Relaxed point defects in SiC (P63mc)

Each is one defect in a periodic cell, named by the atoms that it adds and removes. Nearby atoms may have rearranged, and its site needn't be the most stable one. Unless it was free, the lattice is the bulk crystal's, which may come from another functional.

Ir in place of one Si atom (C72IrSi71, charge +2, atomic moments summing to 0.6 μB), loosely relaxed in r2SCAN:
144
Lattice="9.237 0 0 4.6185 7.9994 0 0 0 20.1366" pbc="T T T"
C 0.041 0.029 1.894
C 3.117 0.019 1.881
C 6.194 0.021 1.892
C 1.592 2.696 1.884
C 4.668 2.691 1.881
C 7.743 2.687 1.893
C 3.125 5.363 1.883
C 6.19 5.351 1.869
C 9.273 5.355 1.881
Si 3.141 1.803 2.485
Si 6.206 1.801 2.494
Si 9.299 1.814 2.471
Si 4.664 4.471 2.503
Si 7.729 4.477 2.487
Si 10.828 4.485 2.486
Si 6.202 7.122 2.487
Si 9.275 7.133 2.504
Si 12.359 7.141 2.495
C 3.179 1.817 4.369
C 6.23 1.812 4.419
C 9.369 1.856 4.434
C 4.672 4.477 4.406
C 7.727 4.484 4.376
C 10.859 4.513 4.371
C 6.205 7.119 4.376
C 9.29 7.142 4.406
C 12.38 7.158 4.419
Si 7.801 0.951 4.903
Si 1.699 0.879 4.957
Si 4.693 0.917 5.031
Si 3.135 3.59 5.016
Si 6.207 3.589 5.041
Si 9.306 3.701 4.959
Si 4.669 6.251 5.042
Si 7.746 6.253 5.02
Si 10.836 6.275 5.032
C 1.719 0.831 6.819
C 9.273 3.743 6.82
C 4.667 0.901 6.932
Ir 9.115 1.709 6.894
C 3.105 3.574 6.926
C 7.723 6.24 6.919
C 10.809 6.262 6.935
C 6.18 3.565 6.952
C 4.634 6.242 6.952
Si 3.109 1.806 7.55
Si 4.631 4.454 7.574
Si 7.701 4.479 7.555
Si 10.812 4.461 7.55
Si 6.188 7.1 7.555
Si 9.247 7.119 7.565
Si 6.074 1.837 7.695
Si 12.321 7.012 7.696
C 7.713 0.899 7.888
C 8.664 1.445 8.987
C 3.019 1.75 9.437
C 7.672 4.437 9.429
C 10.721 4.411 9.437
C 6.138 7.094 9.429
C 9.202 7.092 9.447
C 4.584 4.426 9.466
C 5.997 1.782 9.556
C 12.238 6.971 9.556
Si 7.574 2.665 10.036
Si 13.791 7.895 10.035
Si 1.667 2.743 10.131
Si 6.13 5.318 10.08
Si 9.189 5.32 10.088
Si 7.661 7.966 10.088
Si 10.712 7.963 10.131
Si 4.538 2.68 10.154
Si 3.049 5.259 10.153
C 9.209 0 11.921
C 7.683 2.642 11.923
C 10.729 2.64 11.951
C 4.567 2.658 12.008
C 6.135 5.32 11.954
C 9.212 5.319 11.961
C 12.282 5.293 12.008
C 7.672 7.985 11.96
C 10.742 7.98 11.993
Si 1.51 0.855 12.588
Si 4.585 0.868 12.617
Si 7.669 0.872 12.585
Si 3.054 3.54 12.645
Si 6.132 3.541 12.589
Si 9.193 3.546 12.589
Si 4.594 6.205 12.589
Si 7.671 6.206 12.597
Si 10.743 6.202 12.618
C 1.52 0.877 14.465
C 4.597 0.875 14.487
C 7.682 0.878 14.465
C 3.048 3.535 14.5
C 6.145 3.541 14.465
C 9.218 3.542 14.465
C 4.601 6.215 14.465
C 7.68 6.21 14.472
C 10.755 6.207 14.487
Si 3.058 1.757 15.121
Si 6.141 1.763 15.107
Si 9.218 1.764 15.105
Si 4.602 4.432 15.104
Si 7.68 4.431 15.105
Si 10.75 4.432 15.122
Si 6.141 7.098 15.105
Si 9.217 7.096 15.117
Si 12.297 7.099 15.108
C 3.072 1.768 17.004
C 6.153 1.77 16.995
C 9.231 1.77 16.995
C 4.613 4.437 16.993
C 7.693 4.436 16.992
C 10.768 4.437 17.005
C 6.152 7.104 16.992
C 9.231 7.103 17.001
C 12.31 7.104 16.995
Si 1.538 0.884 17.62
Si 4.619 0.884 17.622
Si 7.697 0.885 17.617
Si 3.078 3.552 17.619
Si 6.16 3.551 17.614
Si 9.235 3.552 17.62
Si 4.619 6.221 17.615
Si 7.696 6.218 17.617
Si 10.775 6.22 17.622
C 1.555 0.897 19.509
C 4.636 0.897 19.51
C 7.713 0.895 19.509
C 3.099 3.565 19.51
C 6.178 3.562 19.502
C 9.254 3.562 19.508
C 4.636 6.233 19.503
C 7.712 6.227 19.503
C 10.794 6.229 19.511
Si 0.022 0.014 20.123
Si 3.101 0.008 20.123
Si 6.179 0.01 20.127
Si 1.564 2.679 20.12
Si 4.647 2.679 20.123
Si 7.721 2.676 20.122
Si 3.105 5.349 20.124
Si 6.177 5.343 20.118
Si 9.256 5.345 20.123
